Relaxed structures from a DFT study of these cases:
- bis(ethylcyclopentadienyl)ruthenium adsorbed on a full inhibitor layer of butanethiol (bound by BuSH → C4H9* + S* + ½ H2; 2.7 per nm²) on bare W(110)
- the reaction Ru(EtCp)2 → C14H17Ru* + H* (by C-H scission; Ru(EtCp)2 = bis(ethylcyclopentadienyl)ruthenium) at a full inhibitor layer of butanethiol (bound by BuSH → C4H9* + S* + ½ H2; 2.7 per nm²) on bare W(110)
- the reaction [S]* + Ru(EtCp)2 → EtCp* + [S]Ru(EtCp)* (Ru(EtCp)2 = bis(ethylcyclopentadienyl)ruthenium) at a full inhibitor layer of butanethiol (bound by BuSH → C4H9* + S* + ½ H2; 2.7 per nm²) on bare W(110)
- the reaction Ru(EtCp)2 → Ru(EtCp)* + EtCp* (Ru(EtCp)2 = bis(ethylcyclopentadienyl)ruthenium) at a full inhibitor layer of butanethiol (bound by BuSH → C4H9* + S* + ½ H2; 2.7 per nm²) on bare W(110)
- bis(ethylcyclopentadienyl)ruthenium adsorbed on a full inhibitor layer of butanethiol (bound by BuSH → C4H9* + S* + ½ H2; 2.7 per nm²), less one molecule per cell, on bare W(110)
- the reaction Ru(EtCp)2 → C14H17Ru* + H* (by C-H scission; Ru(EtCp)2 = bis(ethylcyclopentadienyl)ruthenium) at a full inhibitor layer of butanethiol (bound by BuSH → C4H9* + S* + ½ H2; 2.7 per nm²), less one molecule per cell, on bare W(110)

They can include metastable forms and reference structures, such as a clean host or a free molecule. Learned potentials proposed many of the starting structures, and made any amorphous part.

A slab (C16H36S4W84), relaxed in r2SCAN+rVV10 with the first 42 atoms held:
140
Lattice="12.9382 0 0 -5.9863 11.47 0 0 0 25" pbc="T T F"
W 3.862 0.273 6
W 11.586 0.819 6
W 6.373 1.365 6
W 1.159 1.912 6
W 8.883 2.458 6
W 3.669 3.004 6
W -1.545 3.55 6
W 6.179 4.096 6
W 0.965 4.643 6
W 8.69 5.189 6
W 3.476 5.735 6
W -1.738 6.281 6
W 5.986 6.827 6
W 0.772 7.374 6
W 8.497 7.92 6
W 3.283 8.466 6
W -1.931 9.012 6
W 5.793 9.558 6
W 0.579 10.104 6
W -4.635 10.651 6
W 3.09 11.197 6
W 0 0 8.235
W 7.724 0.546 8.235
W 2.51 1.092 8.235
W 10.235 1.639 8.235
W 5.021 2.185 8.235
W -0.193 2.731 8.235
W 7.531 3.277 8.235
W 2.317 3.823 8.235
W 10.042 4.37 8.235
W 4.828 4.916 8.235
W -0.386 5.462 8.235
W 7.338 6.008 8.235
W 2.124 6.554 8.235
W -3.09 7.101 8.235
W 4.635 7.647 8.235
W -0.579 8.193 8.235
W 7.145 8.739 8.235
W 1.931 9.285 8.235
W -3.283 9.832 8.235
W 4.441 10.378 8.235
W -0.772 10.924 8.235
W -1.535 3.542 10.411
W 0.572 10.114 10.443
W 3.875 0.274 10.46
W 11.591 0.823 10.478
W 6.367 1.367 10.469
W 1.161 1.9 10.478
W 8.885 2.458 10.474
W 3.668 2.987 10.501
W 6.18 4.112 10.497
W 0.979 4.632 10.469
W 8.705 5.191 10.466
W 3.474 5.751 10.496
W -1.739 6.275 10.494
W 5.973 6.844 10.475
W 0.77 7.366 10.48
W 8.478 7.905 10.468
W 3.265 8.474 10.454
W -1.943 8.999 10.481
W 5.791 9.557 10.486
W -4.637 10.651 10.5
W 3.082 11.201 10.465
W 7.783 0.525 12.648
W -0.231 2.729 12.625
W 7.544 3.239 12.63
W 10.059 4.293 12.628
W -0.426 5.448 12.643
W 1.904 9.247 12.602
W -3.29 9.79 12.617
W 4.426 10.424 12.62
W -0.772 10.924 12.622
W 2.577 1.052 12.695
W 10.267 1.627 12.655
W 5.07 2.204 12.734
W 2.336 3.861 12.65
W 4.782 4.892 12.659
W 7.347 6.078 12.677
W 2.094 6.562 12.713
W -3.123 7.111 12.697
W 4.603 7.719 12.708
W -0.589 8.257 12.656
W 7.133 8.8 12.73
W -5.935 11.426 12.712
C 9.511 0.387 14.398
C 4.361 0.862 14.4
S 1.362 2.41 14.389
S 8.496 4.665 14.384
S 5.675 6.33 14.415
S -1.42 6.823 14.413
C 2.709 7.932 14.431
H 8.4 0.208 14.615
H 5.476 2.808 14.624
H 1.615 5.955 14.565
H 2.226 8.94 14.643
H 3.944 10.802 14.589
H 3.297 0.675 14.699
C 7.4 9.934 14.662
H -1.122 11.354 14.678
H 3.74 8.069 14.82
H -3.311 9.936 14.762
H 7.091 11.012 14.82
C 4.919 1.992 15.246
C 1.972 6.861 15.213
H 6.59 9.408 15.193
H 11.038 1.536 15.439
C -4.219 9.705 15.393
H 1.011 7.26 15.547
C 10.002 1.214 15.604
H -4.123 8.639 15.621
H 9.4 2.126 15.668
H 4.096 2.563 15.685
H 6.751 1.039 15.78
H 3.589 5.658 15.957
C 5.94 1.569 16.292
H 1.933 0.126 16.409
H 6.979 3.465 16.427
C 2.723 6.191 16.356
H 1.424 4.46 16.46
H -1.871 10.298 16.717
C -4.025 10.529 16.663
H 4.522 10.992 16.832
C 9.922 0.446 16.923
H 5.459 0.845 16.96
H 3.108 6.973 17.02
H 8.884 0.138 17.097
C 6.486 2.745 17.085
C 1.814 5.239 17.121
H -4.886 10.35 17.318
C -2.73 10.177 17.382
H 5.685 3.268 17.613
H 0.96 5.769 17.551
H -2.737 9.135 17.709
H 7.216 2.414 17.827
H 11.482 1.543 17.949
H 2.352 4.749 17.935
C 10.434 1.271 18.095
H 9.866 2.199 18.194
H -2.571 10.807 18.259
H 10.355 0.725 19.036

A slab (C16H36S4W84), relaxed in r2SCAN+rVV10 with the first 42 atoms held:
140
Lattice="12.9382 0 0 -5.9863 11.47 0 0 0 25" pbc="T T F"
W 3.862 0.273 6
W 11.586 0.819 6
W 6.373 1.365 6
W 1.159 1.912 6
W 8.883 2.458 6
W 3.669 3.004 6
W -1.545 3.55 6
W 6.179 4.096 6
W 0.965 4.643 6
W 8.69 5.189 6
W 3.476 5.735 6
W -1.738 6.281 6
W 5.986 6.827 6
W 0.772 7.374 6
W 8.497 7.92 6
W 3.283 8.466 6
W -1.931 9.012 6
W 5.793 9.558 6
W 0.579 10.104 6
W -4.635 10.651 6
W 3.09 11.197 6
W 0 0 8.235
W 7.724 0.546 8.235
W 2.51 1.092 8.235
W 10.235 1.639 8.235
W 5.021 2.185 8.235
W -0.193 2.731 8.235
W 7.531 3.277 8.235
W 2.317 3.823 8.235
W 10.042 4.37 8.235
W 4.828 4.916 8.235
W -0.386 5.462 8.235
W 7.338 6.008 8.235
W 2.124 6.554 8.235
W -3.09 7.101 8.235
W 4.635 7.647 8.235
W -0.579 8.193 8.235
W 7.145 8.739 8.235
W 1.931 9.285 8.235
W -3.283 9.832 8.235
W 4.441 10.378 8.235
W -0.772 10.924 8.235
W -1.538 3.538 10.418
W 0.573 10.111 10.445
W 3.873 0.274 10.459
W 11.589 0.821 10.48
W 6.366 1.366 10.465
W 1.157 1.901 10.481
W 8.883 2.455 10.478
W 3.667 2.984 10.497
W 6.182 4.111 10.496
W 0.979 4.633 10.463
W 8.705 5.193 10.469
W 3.475 5.754 10.496
W -1.737 6.277 10.49
W 5.976 6.841 10.47
W 0.771 7.365 10.482
W 8.477 7.906 10.464
W 3.265 8.475 10.455
W -1.942 8.999 10.481
W 5.788 9.556 10.487
W -4.638 10.653 10.499
W 3.088 11.206 10.468
W 7.773 0.521 12.64
W -0.207 2.735 12.625
W 7.539 3.236 12.631
W 2.342 3.863 12.645
W 10.049 4.324 12.608
W 4.781 4.884 12.65
W -0.415 5.447 12.647
W 1.901 9.243 12.603
W -3.291 9.791 12.618
W 4.433 10.43 12.62
W -0.772 10.922 12.623
W 2.578 1.057 12.699
W 10.268 1.632 12.707
W 5.069 2.201 12.729
W 7.338 6.082 12.689
W 2.102 6.555 12.703
W -3.127 7.119 12.695
W 4.61 7.722 12.712
W -0.591 8.251 12.663
W 7.134 8.797 12.721
W -5.93 11.424 12.707
C 9.456 0.358 14.397
C 4.361 0.863 14.397
S 1.383 2.439 14.4
S 8.488 4.659 14.383
S 5.644 6.295 14.425
S -1.438 6.807 14.41
C 2.805 7.922 14.392
H 8.356 0.218 14.646
H 10.574 2.293 14.612
H 5.462 2.817 14.621
H 1.653 6.011 14.644
C 7.45 9.915 14.648
H 3.297 0.674 14.695
H 3.85 8.159 14.718
H 2.253 8.88 14.655
H 3.932 10.85 14.718
H -1.118 11.356 14.677
H -3.258 9.919 14.762
H 7.168 11 14.795
C 10.004 1.502 15.236
C 4.912 1.998 15.242
C 2.276 6.779 15.241
H 6.639 9.407 15.197
C -4.171 9.687 15.383
H 9.173 2.097 15.626
H 3.116 6.181 15.602
H -4.075 8.621 15.611
H 4.083 2.562 15.678
H 6.761 1.08 15.781
H 11.811 0.561 15.892
H 0.557 7.819 16
C 10.987 1.128 16.334
C 5.934 1.587 16.292
H -0.912 3.023 16.339
H 1.956 0.109 16.404
H 6.905 3.517 16.444
C 1.369 7.198 16.391
H 0.217 5.369 16.467
H -1.841 10.299 16.74
C -3.997 10.512 16.656
H 10.481 0.457 17.038
H 5.467 0.848 16.952
C 11.522 2.361 17.048
C 6.446 2.771 17.096
C 0.809 5.997 17.138
H 1.959 7.83 17.065
H -4.865 10.325 17.301
C -2.71 10.167 17.392
H 10.711 2.927 17.514
H 5.63 3.257 17.637
H 1.612 5.381 17.55
H -2.714 9.124 17.714
H -0.698 2.092 17.824
H 7.192 2.457 17.829
H 0.162 6.307 17.96
H -2.567 10.794 18.274

A slab (C30H54RuS4W84), relaxed in r2SCAN+rVV10 with the first 42 atoms held:
173
Lattice="12.9382 0 0 -5.9863 11.47 0 0 0 30" pbc="T T F"
W 3.862 0.273 6
W 11.586 0.819 6
W 6.373 1.365 6
W 1.159 1.912 6
W 8.883 2.458 6
W 3.669 3.004 6
W -1.545 3.55 6
W 6.179 4.096 6
W 0.965 4.643 6
W 8.69 5.189 6
W 3.476 5.735 6
W -1.738 6.281 6
W 5.986 6.827 6
W 0.772 7.374 6
W 8.497 7.92 6
W 3.283 8.466 6
W -1.931 9.012 6
W 5.793 9.558 6
W 0.579 10.104 6
W -4.635 10.651 6
W 3.09 11.197 6
W 0 0 8.235
W 7.724 0.546 8.235
W 2.51 1.092 8.235
W 10.235 1.639 8.235
W 5.021 2.185 8.235
W -0.193 2.731 8.235
W 7.531 3.277 8.235
W 2.317 3.823 8.235
W 10.042 4.37 8.235
W 4.828 4.916 8.235
W -0.386 5.462 8.235
W 7.338 6.008 8.235
W 2.124 6.554 8.235
W -3.09 7.101 8.235
W 4.635 7.647 8.235
W -0.579 8.193 8.235
W 7.145 8.739 8.235
W 1.931 9.285 8.235
W -3.283 9.832 8.235
W 4.441 10.378 8.235
W -0.772 10.924 8.235
W -1.535 3.526 10.41
W 3.257 8.471 10.436
W 0.585 10.111 10.42
W 3.862 0.269 10.458
W 11.59 0.814 10.472
W 6.375 1.38 10.486
W 1.164 1.906 10.482
W 8.879 2.44 10.466
W 3.682 3 10.519
W 6.178 4.098 10.521
W 0.972 4.631 10.467
W 8.695 5.179 10.455
W 3.468 5.742 10.489
W -1.744 6.274 10.492
W 5.963 6.831 10.463
W 0.765 7.362 10.474
W 8.481 7.918 10.498
W -1.953 9.002 10.481
W 5.788 9.551 10.48
W -4.628 10.651 10.507
W 3.091 11.202 10.468
W 7.776 0.529 12.644
W -0.203 2.732 12.623
W 10.045 4.278 12.562
W -0.421 5.456 12.645
W 7.315 5.971 12.638
W -0.575 8.274 12.621
W 1.91 9.252 12.592
W 4.436 10.417 12.626
W -0.795 10.912 12.569
W 2.597 1.086 12.717
W 10.253 1.626 12.703
W 5.071 2.165 12.724
W 7.521 3.259 12.745
W 2.368 3.868 12.662
W 4.817 4.859 12.739
W 2.116 6.549 12.693
W -3.117 7.07 12.741
W 4.568 7.71 12.667
W 7.122 8.703 12.685
W -5.948 11.436 12.663
W -3.373 9.756 12.765
C 9.437 0.351 14.401
C 4.437 0.736 14.369
S 1.39 2.467 14.396
S 8.998 5.373 14.394
S -1.273 6.9 14.4
S 6.098 7.168 14.43
C 2.749 7.884 14.429
H -1.304 11.063 14.391
C -5.036 10.052 14.461
H 3.335 0.664 14.64
H 10.59 2.26 14.634
H 1.447 6.085 14.641
H 8.345 0.204 14.67
H 2.173 8.84 14.655
H -2.801 9.734 14.75
H 3.93 10.844 14.711
H -5.507 11.057 14.691
H 3.762 8.12 14.8
H 7.169 9.344 14.885
Ru 6.788 5.003 15.101
C 9.997 1.485 15.248
C 2.161 6.743 15.247
C -3.775 9.915 15.324
H 6.177 1.308 15.391
H 2.954 6.044 15.519
H 9.164 2.091 15.619
C 5.143 1.104 15.677
H -4.077 7.835 15.722
H 11.808 0.575 15.933
H -3.586 10.847 15.865
H 4.701 2.007 16.089
H 0.57 7.857 16.164
H -0.688 10.502 16.221
C -3.894 8.748 16.3
C 10.95 1.1 16.369
H -1.054 3.048 16.479
C 1.363 7.171 16.475
H 6.835 2.419 16.61
H 0.119 5.403 16.583
C 6.731 3.475 16.74
H 4.511 3.835 16.745
H 4.191 6.813 16.658
H -1.78 8.417 16.657
C -0.872 11.461 16.725
C 5.515 4.222 16.815
H 2.466 2.854 16.909
H 8.146 8.934 16.899
H 10.443 0.386 17.03
H 8.853 4.118 16.952
C 7.804 4.371 16.96
H 0.898 0.713 17.063
C 11.411 2.323 17.148
C 5.845 5.572 17.137
H 2.036 7.746 17.124
H 6.025 8.435 17.064
C 7.267 5.671 17.186
C 0.788 5.98 17.226
C -2.701 8.562 17.224
H -1.867 11.418 17.174
H 7.169 0.2 17.408
H 7.833 6.567 17.385
C 4.872 6.65 17.492
H 10.564 2.81 17.638
H 1.576 5.306 17.572
C 2.484 2.113 17.698
C 6.153 0.173 17.822
C 1.668 0.989 17.772
H -0.797 2.063 17.915
H -2.839 7.678 17.852
C 5.492 7.978 17.901
H -2.57 9.425 17.88
H 0.217 6.302 18.099
H 4.717 8.675 18.222
H 4.251 6.261 18.308
H 5.979 1.094 18.382
H 0.121 10.819 18.537
H 6.195 7.862 18.728
H 6.211 11.076 18.753
C 3.316 2.133 18.863
H -4.649 9.721 18.918
C 1.965 0.305 18.994
H 4.053 2.889 19.104
C 2.995 1.022 19.644
C -4.761 10.609 19.556
C 6.679 10.889 19.722
H 6.165 10.046 20.189
H 12.509 0.305 20.341
H -4.328 10.343 20.524
H 3.428 0.76 20.6

A slab (C30H54RuS4W84, net moment 0.6 μB), relaxed in r2SCAN+rVV10 with the first 42 atoms held:
173
Lattice="12.9382 0 0 -5.9863 11.47 0 0 0 30" pbc="T T F"
W 3.862 0.273 6
W 11.586 0.819 6
W 6.373 1.365 6
W 1.159 1.912 6
W 8.883 2.458 6
W 3.669 3.004 6
W -1.545 3.55 6
W 6.179 4.096 6
W 0.965 4.643 6
W 8.69 5.189 6
W 3.476 5.735 6
W -1.738 6.281 6
W 5.986 6.827 6
W 0.772 7.374 6
W 8.497 7.92 6
W 3.283 8.466 6
W -1.931 9.012 6
W 5.793 9.558 6
W 0.579 10.104 6
W -4.635 10.651 6
W 3.09 11.197 6
W 0 0 8.235
W 7.724 0.546 8.235
W 2.51 1.092 8.235
W 10.235 1.639 8.235
W 5.021 2.185 8.235
W -0.193 2.731 8.235
W 7.531 3.277 8.235
W 2.317 3.823 8.235
W 10.042 4.37 8.235
W 4.828 4.916 8.235
W -0.386 5.462 8.235
W 7.338 6.008 8.235
W 2.124 6.554 8.235
W -3.09 7.101 8.235
W 4.635 7.647 8.235
W -0.579 8.193 8.235
W 7.145 8.739 8.235
W 1.931 9.285 8.235
W -3.283 9.832 8.235
W 4.441 10.378 8.235
W -0.772 10.924 8.235
W -1.535 3.526 10.411
W 3.257 8.471 10.436
W 0.585 10.111 10.421
W 3.862 0.269 10.457
W 11.59 0.814 10.472
W 6.375 1.38 10.486
W 1.164 1.906 10.482
W 8.879 2.44 10.467
W 3.682 3 10.519
W 6.178 4.098 10.52
W 0.972 4.631 10.467
W 8.696 5.179 10.456
W 3.468 5.742 10.49
W -1.744 6.274 10.492
W 5.963 6.831 10.464
W 0.765 7.362 10.474
W 8.481 7.918 10.497
W -1.953 9.002 10.481
W 5.788 9.55 10.479
W -4.628 10.652 10.507
W 3.091 11.202 10.467
W 7.775 0.529 12.643
W -0.203 2.732 12.625
W 10.046 4.277 12.564
W -0.42 5.457 12.644
W 7.315 5.971 12.64
W -0.575 8.274 12.621
W 1.909 9.252 12.591
W 4.435 10.417 12.625
W -0.797 10.912 12.569
W 2.595 1.085 12.717
W 10.252 1.625 12.703
W 5.07 2.165 12.724
W 7.52 3.26 12.743
W 2.369 3.868 12.663
W 4.818 4.858 12.739
W 2.116 6.55 12.693
W -3.117 7.069 12.741
W 4.568 7.711 12.667
W 7.123 8.704 12.684
W -5.949 11.437 12.663
W -3.373 9.757 12.764
C 9.436 0.351 14.401
C 4.438 0.737 14.37
S 1.391 2.468 14.399
S 8.999 5.373 14.395
S -1.272 6.899 14.4
S 6.098 7.174 14.431
C 2.749 7.886 14.429
H -1.301 11.064 14.392
C -5.038 10.051 14.464
H 3.336 0.664 14.639
H 10.588 2.259 14.637
H 1.449 6.087 14.644
H 8.343 0.203 14.669
H 2.173 8.842 14.653
H 3.928 10.843 14.71
H -5.508 11.057 14.69
H 3.762 8.122 14.799
H -2.802 9.732 14.75
H 7.167 9.345 14.89
Ru 6.791 5.014 15.109
C 9.995 1.484 15.25
C 2.162 6.746 15.25
C -3.775 9.915 15.324
H 6.178 1.314 15.392
H 2.956 6.048 15.523
H 9.161 2.089 15.621
C 5.144 1.108 15.678
H -4.077 7.838 15.726
H 11.806 0.574 15.934
H -3.584 10.849 15.861
H 4.703 2.013 16.088
H 0.57 7.86 16.165
H -0.677 10.507 16.221
C -3.893 8.75 16.303
C 10.947 1.097 16.371
H -1.06 3.047 16.484
C 1.365 7.177 16.477
H 6.834 2.428 16.609
H 0.121 5.409 16.587
C 6.729 3.484 16.743
H 4.508 3.85 16.737
H 4.197 6.829 16.656
H -1.78 8.416 16.655
C -0.865 11.464 16.726
C 5.514 4.233 16.816
H 2.465 2.843 16.94
H 8.147 8.935 16.903
H 10.44 0.383 17.031
H 8.851 4.124 16.96
C 7.803 4.379 16.968
H 0.903 0.71 17.097
C 5.846 5.583 17.141
H 2.037 7.754 17.125
H 6.031 8.444 17.073
C 11.405 2.321 17.152
C 7.267 5.678 17.197
C 0.789 5.987 17.231
C -2.699 8.562 17.225
H -1.861 11.413 17.173
H 7.174 0.206 17.409
H 7.833 6.573 17.399
C 4.873 6.662 17.493
H 10.556 2.808 17.638
H 1.579 5.314 17.576
C 2.477 2.108 17.735
C 6.159 0.179 17.824
C 1.665 0.993 17.811
H -0.806 2.063 17.922
H -2.836 7.678 17.852
C 5.494 7.987 17.907
H -2.563 9.424 17.882
H 0.218 6.31 18.103
H 4.72 8.685 18.227
H 4.246 6.275 18.305
H 5.987 1.101 18.382
H 0.128 10.825 18.539
H 6.194 7.867 18.736
H 6.212 11.079 18.783
C 3.313 2.13 18.908
H -4.646 9.731 18.941
C 1.961 0.308 19.041
H 4.052 2.885 19.143
C -4.763 10.608 19.592
C 2.992 1.026 19.691
C 6.676 10.888 19.754
H 6.162 10.042 20.214
H 12.503 0.3 20.377
H 3.427 0.766 20.646
H -4.332 10.332 20.558

A slab (C23H45S3W84), relaxed in r2SCAN+rVV10 with the first 42 atoms held:
155
Lattice="12.9382 0 0 -5.9863 11.47 0 0 0 30" pbc="T T F"
W 3.862 0.273 6
W 11.586 0.819 6
W 6.373 1.365 6
W 1.159 1.912 6
W 8.883 2.458 6
W 3.669 3.004 6
W -1.545 3.55 6
W 6.179 4.096 6
W 0.965 4.643 6
W 8.69 5.189 6
W 3.476 5.735 6
W -1.738 6.281 6
W 5.986 6.827 6
W 0.772 7.374 6
W 8.497 7.92 6
W 3.283 8.466 6
W -1.931 9.012 6
W 5.793 9.558 6
W 0.579 10.104 6
W -4.635 10.651 6
W 3.09 11.197 6
W 0 0 8.235
W 7.724 0.546 8.235
W 2.51 1.092 8.235
W 10.235 1.639 8.235
W 5.021 2.185 8.235
W -0.193 2.731 8.235
W 7.531 3.277 8.235
W 2.317 3.823 8.235
W 10.042 4.37 8.235
W 4.828 4.916 8.235
W -0.386 5.462 8.235
W 7.338 6.008 8.235
W 2.124 6.554 8.235
W -3.09 7.101 8.235
W 4.635 7.647 8.235
W -0.579 8.193 8.235
W 7.145 8.739 8.235
W 1.931 9.285 8.235
W -3.283 9.832 8.235
W 4.441 10.378 8.235
W -0.772 10.924 8.235
W -1.561 3.563 10.443
W 3.879 0.258 10.458
W 11.584 0.832 10.482
W 6.371 1.357 10.462
W 1.162 1.904 10.475
W 8.876 2.459 10.473
W 3.676 3.003 10.484
W 6.18 4.099 10.484
W 0.988 4.643 10.458
W 8.706 5.205 10.452
W 3.484 5.748 10.515
W -1.74 6.289 10.474
W 5.985 6.823 10.479
W 0.775 7.371 10.488
W 8.487 7.935 10.464
W 3.284 8.465 10.468
W -1.927 9.006 10.493
W 5.793 9.568 10.481
W 0.578 10.1 10.453
W -4.636 10.666 10.5
W 3.096 11.2 10.475
W 7.796 0.507 12.62
W 2.603 1.083 12.614
W -0.222 2.768 12.59
W 7.542 3.277 12.593
W 10.005 4.368 12.626
W -0.369 5.461 12.63
W 7.142 8.757 12.613
W 1.921 9.235 12.609
W 4.479 10.446 12.648
W -0.764 10.916 12.639
W 0.058 0.033 12.742
W 10.255 1.683 12.72
W 5.078 2.146 12.696
W 2.335 3.817 12.664
W 4.792 4.823 12.676
W 7.341 6.02 12.655
W 2.097 6.535 12.738
W -3.152 7.127 12.653
W 4.619 7.735 12.739
W -0.597 8.238 12.656
W -3.305 9.815 12.758
S 1.164 1.954 14.344
C 9.443 0.393 14.401
S -1.961 5.926 14.372
S 5.72 6.229 14.412
C 2.806 7.914 14.395
C -5.057 9.932 14.417
C 4.834 0.904 14.578
H 10.614 2.307 14.621
H 1.765 5.934 14.642
H -0.924 11.245 14.616
H 8.357 0.25 14.68
H 3.869 8.119 14.71
H 2.288 8.891 14.656
H -2.784 9.987 14.671
H 7.249 10.826 14.712
H 3.935 10.882 14.705
H 7.252 9.084 14.791
H 3.818 0.916 15.003
C 10.035 1.515 15.243
H 6.729 1.799 15.205
C 2.242 6.801 15.256
C -3.783 9.979 15.255
H 0.346 7.7 15.63
C 5.769 1.497 15.651
H 9.228 2.123 15.659
H 2.719 4.023 15.712
H -3.884 7.885 15.701
H 3.053 6.279 15.768
H -3.716 10.943 15.771
H 11.822 0.508 15.851
H 5.311 2.406 16.052
H -1.517 8.621 16.088
C 1.142 7.226 16.217
C -3.659 8.816 16.234
C 11.025 1.095 16.32
H -0.815 2.961 16.359
H 0.204 5.282 16.358
H 0.424 11.034 16.366
C 3.167 3.673 16.633
C 6.029 0.506 16.787
H 1.545 7.999 16.882
C -2.28 8.735 16.864
H 10.506 0.427 17.018
C 0.6 6.056 17.022
H -4.429 8.939 17.003
H 2.023 1.826 17.05
C 11.609 2.293 17.053
H 4.721 5.243 17.067
H 5.067 0.273 17.259
C 2.805 2.516 17.33
H 7.977 1.246 17.389
C 4.213 4.336 17.366
H -2.043 9.638 17.431
H -2.204 7.88 17.536
H 10.824 2.868 17.551
H 1.386 5.599 17.626
H -0.208 6.375 17.682
C 6.996 1.046 17.829
H -0.604 1.986 17.808
H 6.621 1.982 18.247
H -3.341 11.291 18.375
C 3.591 2.45 18.497
C 4.462 3.594 18.504
H 7.139 0.337 18.647
C 2.488 0.327 19.33
H 1.486 0.758 19.311
H 5.179 3.825 19.28
H 4.531 0.937 19.649
C 3.539 1.405 19.557
H -3.469 11.042 20.118
H 3.371 1.883 20.531

A slab (C23H45S3W84, net moment 0.8 μB), relaxed in r2SCAN+rVV10 with the first 42 atoms held:
155
Lattice="12.9382 0 0 -5.9863 11.47 0 0 0 30" pbc="T T F"
W 3.862 0.273 6
W 11.586 0.819 6
W 6.373 1.365 6
W 1.159 1.912 6
W 8.883 2.458 6
W 3.669 3.004 6
W -1.545 3.55 6
W 6.179 4.096 6
W 0.965 4.643 6
W 8.69 5.189 6
W 3.476 5.735 6
W -1.738 6.281 6
W 5.986 6.827 6
W 0.772 7.374 6
W 8.497 7.92 6
W 3.283 8.466 6
W -1.931 9.012 6
W 5.793 9.558 6
W 0.579 10.104 6
W -4.635 10.651 6
W 3.09 11.197 6
W 0 0 8.235
W 7.724 0.546 8.235
W 2.51 1.092 8.235
W 10.235 1.639 8.235
W 5.021 2.185 8.235
W -0.193 2.731 8.235
W 7.531 3.277 8.235
W 2.317 3.823 8.235
W 10.042 4.37 8.235
W 4.828 4.916 8.235
W -0.386 5.462 8.235
W 7.338 6.008 8.235
W 2.124 6.554 8.235
W -3.09 7.101 8.235
W 4.635 7.647 8.235
W -0.579 8.193 8.235
W 7.145 8.739 8.235
W 1.931 9.285 8.235
W -3.283 9.832 8.235
W 4.441 10.378 8.235
W -0.772 10.924 8.235
W -1.561 3.562 10.445
W 3.881 0.258 10.459
W 11.584 0.833 10.481
W 6.371 1.357 10.464
W 1.163 1.906 10.473
W 8.877 2.461 10.474
W 3.676 3.004 10.481
W 6.18 4.098 10.484
W 0.986 4.642 10.456
W 8.706 5.205 10.453
W 3.484 5.748 10.514
W -1.741 6.289 10.473
W 5.985 6.823 10.481
W 0.775 7.371 10.489
W 8.486 7.936 10.464
W 3.284 8.465 10.47
W -1.927 9.006 10.495
W 5.792 9.569 10.48
W 0.577 10.1 10.455
W -4.636 10.666 10.494
W 3.096 11.2 10.476
W 7.796 0.504 12.619
W 2.59 1.082 12.605
W -0.224 2.764 12.595
W 7.542 3.276 12.594
W 10.005 4.372 12.63
W -0.368 5.458 12.626
W 7.142 8.762 12.612
W 1.919 9.232 12.614
W 4.478 10.445 12.647
W -0.763 10.916 12.645
W 0.049 0.029 12.732
W 10.255 1.685 12.724
W 5.081 2.144 12.698
W 2.333 3.816 12.665
W 4.793 4.816 12.672
W 7.34 6.025 12.658
W 2.097 6.531 12.735
W -3.157 7.127 12.65
W 4.621 7.733 12.743
W -0.601 8.233 12.659
W -3.303 9.823 12.755
S 1.233 2.058 14.35
C 9.447 0.388 14.405
S -1.945 5.952 14.371
S 5.714 6.212 14.417
C 2.807 7.903 14.4
C -5.057 9.947 14.413
C 4.877 0.912 14.599
H 10.6 2.314 14.62
H 1.784 5.91 14.64
H -0.891 11.252 14.636
H 8.362 0.239 14.681
H 3.869 8.114 14.712
H 2.282 8.874 14.668
H -2.785 10 14.673
H 7.249 10.842 14.706
H 3.942 10.879 14.708
H 7.251 9.099 14.787
H 3.864 0.933 15.026
C 10.031 1.515 15.244
H 6.811 1.702 15.219
C 2.256 6.778 15.255
C -3.784 9.992 15.255
C 5.827 1.495 15.661
H 9.22 2.117 15.662
H 3.035 3.984 15.719
H 0.368 7.677 15.67
H -3.858 7.898 15.695
H 11.83 0.527 15.845
H 3.079 6.261 15.754
H -3.72 10.957 15.77
H 5.432 2.458 15.999
H -1.513 8.677 16.13
C 1.163 7.177 16.234
C -3.661 8.831 16.235
C 11.03 1.109 16.316
H -0.83 2.986 16.329
H 0.234 5.226 16.305
H 0.338 11.046 16.502
C 3.336 3.689 16.717
C 5.997 0.562 16.861
H 1.578 7.919 16.927
C -2.293 8.776 16.891
H 10.524 0.441 17.023
C 11.609 2.318 17.036
C 0.614 5.982 16.997
H -4.45 8.937 16.988
H 2.151 1.856 17.058
H 5.016 0.417 17.328
H 4.84 5.279 17.26
H 7.982 1.212 17.443
C 2.886 2.564 17.409
H 10.823 2.888 17.537
C 4.302 4.385 17.543
H -2.084 9.683 17.463
H 1.391 5.513 17.605
H -2.213 7.922 17.564
H -0.208 6.276 17.651
H -0.592 2.024 17.785
C 6.986 1.102 17.884
H 6.67 2.083 18.244
H -3.398 11.374 18.494
C 3.547 2.53 18.647
H 7.079 0.435 18.744
C 4.427 3.684 18.713
C 2.38 0.424 19.433
H 1.384 0.865 19.35
H 5.067 3.925 19.55
C 3.427 1.494 19.708
H 4.411 1.021 19.848
H -3.63 11.15 20.229
H 3.219 1.983 20.668
